Relaxed structures from a DFT study of BC adsorbed on Si-terminated CoSi2(111)

They can include metastable forms and reference structures, such as a clean host or a free molecule. Learned potentials proposed many of the starting structures, and made any amorphous part.

A slab (BCCo36Si72), relaxed in rev-vdW-DF2 with the first 54 atoms held:
110
Lattice="11.3475 0 0 -5.6737 9.8272 0 0 0 25" pbc="T T F"
Si 0 2.184 6
Si 3.783 2.184 6
Si 7.565 2.184 6
Si -1.891 5.46 6
Si 1.891 5.46 6
Si 5.674 5.46 6
Si -3.782 8.735 6
Si 0 8.735 6
Si 3.783 8.735 6
Co 1.891 1.092 6.772
Co 5.674 1.092 6.772
Co 9.456 1.092 6.772
Co 0 4.368 6.772
Co 3.783 4.368 6.772
Co 7.565 4.368 6.772
Co -1.891 7.643 6.772
Co 1.891 7.643 6.772
Co 5.674 7.643 6.772
Si 0 0 7.544
Si 3.783 0 7.544
Si 7.565 0 7.544
Si -1.891 3.276 7.544
Si 1.891 3.276 7.544
Si 5.674 3.276 7.544
Si -3.783 6.552 7.544
Si 0 6.552 7.544
Si 3.783 6.552 7.544
Si 1.891 1.092 9.088
Si 5.674 1.092 9.088
Si 9.456 1.092 9.088
Si 0 4.368 9.088
Si 3.783 4.368 9.088
Si 7.565 4.368 9.088
Si -1.891 7.643 9.088
Si 1.891 7.643 9.088
Si 5.674 7.643 9.088
Co 0 0 9.861
Co 3.783 0 9.861
Co 7.565 0 9.861
Co -1.891 3.276 9.861
Co 1.891 3.276 9.861
Co 5.674 3.276 9.861
Co -3.783 6.552 9.861
Co 0 6.552 9.861
Co 3.783 6.552 9.861
Si 0 2.184 10.633
Si 3.783 2.184 10.633
Si 7.565 2.184 10.633
Si -1.891 5.46 10.633
Si 1.891 5.46 10.633
Si 5.674 5.46 10.633
Si -3.782 8.735 10.633
Si 0 8.735 10.633
Si 3.783 8.735 10.633
Si 7.577 -0.001 12.172
Si 1.911 3.245 12.193
Si -1.875 3.269 12.175
Si 5.687 3.268 12.171
Si 3.785 6.537 12.19
Si 7.567 6.543 12.185
Si 0.001 6.561 12.192
Si -1.873 9.826 12.188
Si 5.682 9.806 12.184
Co 0.009 2.16 12.945
Co 7.583 2.187 12.943
Co 1.884 5.437 12.919
Co -1.891 5.454 12.948
Co -3.769 8.726 12.931
Co 3.819 2.172 12.964
Co 5.673 5.447 12.951
Co 3.783 8.721 12.95
Co 0.018 8.757 12.965
Si 1.912 1.082 13.706
Si 9.485 1.061 13.71
Si -0.012 4.348 13.708
Si 3.779 4.363 13.713
Si 7.558 4.392 13.719
Si -1.881 7.648 13.708
Si 1.893 7.626 13.704
Si 5.682 7.637 13.706
Si 5.703 1.106 13.778
Si 7.67 2.233 15.137
Si -0.003 2.144 15.247
Si 1.845 5.427 15.202
Si -3.771 8.731 15.241
Si 3.829 2.176 15.267
Si -1.931 5.466 15.252
Si 5.654 5.451 15.256
Si 3.772 8.734 15.258
Si 0.019 8.789 15.269
Co 1.926 1.095 16.011
Co -0.021 4.354 16.02
Co 3.69 4.394 16.032
Co 1.865 7.549 16.011
Co 5.669 7.636 16.012
Co -1.863 7.666 16.014
Co 9.427 1.083 16.093
Co 7.538 4.348 16.074
Co 5.8 1.167 16.152
Si 3.779 6.57 16.631
Si 3.817 0.017 16.672
Si -1.827 3.287 16.695
Si 1.826 3.256 16.674
Si -0.034 6.513 16.674
Si -3.762 6.585 16.668
Si -5.632 9.819 16.673
Si 1.896 9.477 16.902
C 6.933 2.728 17.044
Si 5.319 3.47 16.994
B 7.821 1.539 17.192

A slab (BCCo36Si72), relaxed in rev-vdW-DF2 with the first 54 atoms held:
110
Lattice="11.3475 0 0 -5.6737 9.8272 0 0 0 25" pbc="T T F"
Si 0 2.184 6
Si 3.783 2.184 6
Si 7.565 2.184 6
Si -1.891 5.46 6
Si 1.891 5.46 6
Si 5.674 5.46 6
Si -3.782 8.735 6
Si 0 8.735 6
Si 3.783 8.735 6
Co 1.891 1.092 6.772
Co 5.674 1.092 6.772
Co 9.456 1.092 6.772
Co 0 4.368 6.772
Co 3.783 4.368 6.772
Co 7.565 4.368 6.772
Co -1.891 7.643 6.772
Co 1.891 7.643 6.772
Co 5.674 7.643 6.772
Si 0 0 7.544
Si 3.783 0 7.544
Si 7.565 0 7.544
Si -1.891 3.276 7.544
Si 1.891 3.276 7.544
Si 5.674 3.276 7.544
Si -3.783 6.552 7.544
Si 0 6.552 7.544
Si 3.783 6.552 7.544
Si 1.891 1.092 9.088
Si 5.674 1.092 9.088
Si 9.456 1.092 9.088
Si 0 4.368 9.088
Si 3.783 4.368 9.088
Si 7.565 4.368 9.088
Si -1.891 7.643 9.088
Si 1.891 7.643 9.088
Si 5.674 7.643 9.088
Co 0 0 9.861
Co 3.783 0 9.861
Co 7.565 0 9.861
Co -1.891 3.276 9.861
Co 1.891 3.276 9.861
Co 5.674 3.276 9.861
Co -3.783 6.552 9.861
Co 0 6.552 9.861
Co 3.783 6.552 9.861
Si 0 2.184 10.633
Si 3.783 2.184 10.633
Si 7.565 2.184 10.633
Si -1.891 5.46 10.633
Si 1.891 5.46 10.633
Si 5.674 5.46 10.633
Si -3.782 8.735 10.633
Si 0 8.735 10.633
Si 3.783 8.735 10.633
Si 1.919 3.256 12.181
Si 5.734 3.255 12.2
Si 9.457 3.254 12.198
Si -3.751 6.536 12.185
Si 0.024 6.536 12.193
Si 3.823 6.532 12.191
Si -5.649 9.813 12.185
Si -1.856 9.817 12.186
Si 1.922 9.81 12.196
Co -0.007 2.175 12.929
Co 3.84 2.18 12.926
Co -1.878 5.446 12.934
Co 1.918 5.444 12.945
Co 5.718 5.445 12.936
Co -3.756 8.714 12.915
Co 0.024 8.726 12.942
Co 3.812 8.723 12.944
Co 7.593 2.139 13.001
Si 1.915 1.095 13.634
Si 7.588 4.343 13.734
Si 0.01 4.358 13.69
Si 3.817 4.361 13.692
Si -1.877 7.632 13.71
Si 1.911 7.642 13.708
Si 5.705 7.632 13.713
Si 5.68 1.069 13.775
Si 9.494 1.066 13.78
Si 0.028 2.196 15.247
Si 3.808 2.193 15.246
Si 3.802 8.7 15.25
Si -3.757 8.76 15.206
Si 7.594 2.094 15.332
Si -1.883 5.451 15.25
Si 1.919 5.486 15.25
Si 5.724 5.452 15.253
Si 0.03 8.702 15.252
Co 1.916 1.167 15.886
Co 7.594 4.306 16.045
Co 0.012 4.38 15.98
Co 3.824 4.383 15.984
Co -1.892 7.643 16.012
Co 1.917 7.642 16.02
Co 5.721 7.646 16.019
Co 5.591 1.012 16.125
Co 9.601 1.006 16.133
Si 7.585 0 16.742
Si -1.845 3.244 16.706
Si 5.67 3.247 16.695
Si -3.762 6.523 16.692
Si -0.006 6.548 16.668
Si 3.827 6.548 16.667
Si 1.917 3.437 16.771
Si -5.445 9.695 17.01
Si -2.066 9.699 16.991
C 1.918 0.422 17.828
B 1.921 1.864 17.877
